Relaxed point defects in ScAu3 (I4/mmm)

Each is one defect in a periodic cell, named by the atoms that it adds and removes. Nearby atoms may have rearranged, and its site needn't be the most stable one. Unless it was free, the lattice is the bulk crystal's, which may come from another functional.

One Sc vacancy (Au36Sc11), relaxed in r2SCAN:
47
Lattice="-6.3407 -6.3407 -4.0208 6.3407 -6.3407 -4.0208 4.2271 -4.2271 8.0416" pbc="T T T"
Au -0.001 -10.61 -6.054
Au 0.004 -12.672 -4.017
Sc 2.128 -10.546 -4.03
Au -0.002 -8.449 -4.026
Au 4.243 -8.436 -4.023
Sc 2.116 -6.34 -4.017
Au 2.126 -12.685 -2.012
Au 0.006 -10.562 -2.01
Au 4.238 -10.552 -2.03
Au -2.126 -8.442 -2.013
Au 2.12 -8.442 -2.006
Au 6.344 -8.396 -2.036
Au -4.265 -6.332 -2.026
Au -0.005 -6.334 -1.991
Au 4.275 -6.328 -2.034
Au -2.117 -4.223 -2.023
Au 2.118 -4.225 -2.015
Au 2.125 -14.803 -0.002
Sc 4.227 -12.689 -0.002
Au 2.117 -10.57 0.002
Au 6.341 -10.569 -0.007
Sc -0.012 -8.469 0.014
Sc 4.239 -8.44 -0.014
Au -2.114 -6.339 0.007
Au 2.11 -6.338 -0.002
Sc 0 -4.22 0.002
Sc 4.215 -4.214 -0.004
Au 2.102 -2.105 0.002
Au 2.109 -12.684 2.015
Au 6.344 -12.686 2.023
Au -0.048 -10.58 2.034
Au 4.232 -10.574 1.991
Au 8.492 -10.576 2.026
Au -2.116 -8.512 2.036
Au 2.107 -8.466 2.006
Au 6.353 -8.466 2.013
Au -0.011 -6.356 2.03
Au 4.221 -6.347 2.01
Au 2.101 -4.223 2.012
Sc 2.111 -10.569 4.017
Au -0.016 -8.472 4.023
Au 4.229 -8.459 4.026
Sc 2.099 -6.362 4.03
Sc 6.353 -6.354 4.025
Au 4.223 -4.237 4.017
Sc 2.114 -2.114 4.021
Au 4.228 -6.299 6.054

One Au vacancy (Au35Sc12), relaxed in r2SCAN:
47
Lattice="-6.3407 -6.3407 -4.0208 6.3407 -6.3407 -4.0208 4.2271 -4.2271 8.0416" pbc="T T T"
Sc -0.003 -12.647 -7.952
Au 0.004 -12.646 -4.086
Sc -2.078 -10.562 -4.103
Sc 2.083 -10.568 -4.092
Au 0.003 -8.491 -4.102
Au 4.229 -8.466 -4.003
Sc 2.116 -6.346 -4.025
Au 0.005 -10.566 -2.069
Au 2.105 -12.691 -2.015
Au 4.201 -10.593 -2.001
Au -2.088 -8.463 -2.036
Au 2.088 -8.466 -2.024
Au 6.344 -8.453 -2.002
Au -4.222 -6.335 -2.005
Au -0.001 -6.334 -2.017
Au 4.221 -6.333 -2.01
Au -2.108 -4.226 -2.005
Au 2.105 -4.223 -2.013
Sc -0.003 -12.67 0
Au -2.1 -10.558 -0.003
Au 2.09 -10.562 -0.003
Au 6.35 -10.559 -0.013
Sc -4.215 -8.459 -0.006
Sc -0.008 -8.459 0.004
Sc 4.223 -8.448 -0.013
Au -2.105 -6.359 0.007
Au 2.099 -6.347 0.005
Sc -0.003 -4.231 0.021
Au 2.107 -2.113 0.001
Au 2.147 -14.786 0.066
Sc 4.223 -12.718 0.073
Au 2.11 -12.68 2.007
Au 6.346 -12.683 2.006
Au -0.02 -10.551 2.032
Au 4.223 -10.569 1.994
Au 8.474 -10.559 2.027
Au 2.119 -8.451 2.021
Au 6.343 -8.459 2.008
Au -0.015 -6.362 2.027
Au 4.247 -6.315 1.986
Au 2.138 -4.226 1.997
Au -2.122 -8.461 2.07
Sc 2.112 -10.568 4.017
Au 4.232 -8.447 4.012
Sc 2.12 -6.335 4.015
Au -0.04 -8.453 4.093
Au 4.22 -6.328 6.046
